Relaxed crystal structures

Sr3GeO (R-3), relaxed in r2SCAN:
{"group": "R-3", "cell": {"a": 7.062, "c": 19.895}, "sites": [["Sr", "18f", 0.3213, 0.0599, 0.2438], ["Ge", "6c", 0, 0, 0.3689], ["O", "6c", 0, 0, 0.1633]]}

Cs2GeSb2 (Ibam), relaxed in r2SCAN:
{"group": "Ibam", "cell": {"a": 8.05, "b": 15.433, "c": 7.208}, "sites": [["Cs", "8j", 0.3285, 0.14, 0], ["Ge", "4a", 0, 0, 0.25], ["Sb", "8j", 0.1592, 0.9015, 0]]}

Ca2MgGeO (Imma), relaxed in r2SCAN:
{"group": "Imma", "cell": {"a": 6.575, "b": 8.64, "c": 6.669}, "sites": [["Ca", "8g", 0.25, 0.0213, 0.25], ["Mg", "4e", 0, 0.25, 0.9427], ["Ge", "4e", 0, 0.25, 0.5206], ["O", "4a", 0, 0, 0]]}

NaCa5GeAsO2 (Pmma), relaxed in r2SCAN:
{"group": "Pmma", "cell": {"a": 6.626, "b": 9.159, "c": 6.634}, "sites": [["Na", "2e", 0.25, 0, 0.221], ["Ca", "2f", 0.25, 0.5, 0.2753], ["Ca", "4g", 0, 0.2545, 0], ["Ca", "4h", 0, 0.2294, 0.5], ["Ge", "2f", 0.25, 0.5, 0.7519], ["As", "2e", 0.25, 0, 0.7515], ["O", "4k", 0.25, 0.2489, 0.2512]]}

KLiGeAs2 (I-4m2), relaxed in r2SCAN:
{"group": "I-4m2", "cell": {"a": 4.029, "c": 14.225}, "sites": [["K", "2a", 0, 0, 0], ["Li", "2c", 0, 0.5, 0.25], ["Ge", "2d", 0, 0.5, 0.75], ["As", "4e", 0, 0, 0.3581]]}

Cs2GeAs2 (Ibam), relaxed in r2SCAN:
{"group": "Ibam", "cell": {"a": 7.679, "b": 14.683, "c": 6.642}, "sites": [["Cs", "8j", 0.3317, 0.1447, 0], ["Ge", "4a", 0, 0, 0.25], ["As", "8j", 0.1586, 0.907, 0]]}

Cs4GeSiAs4 (I222), relaxed in r2SCAN:
{"group": "I222", "cell": {"a": 7.672, "b": 14.644, "c": 6.551}, "sites": [["Cs", "8k", 0.3327, 0.1453, 0.2462], ["Ge", "2a", 0, 0, 0], ["Si", "2c", 0, 0, 0.5], ["As", "8k", 0.1556, 0.9083, 0.2576]]}
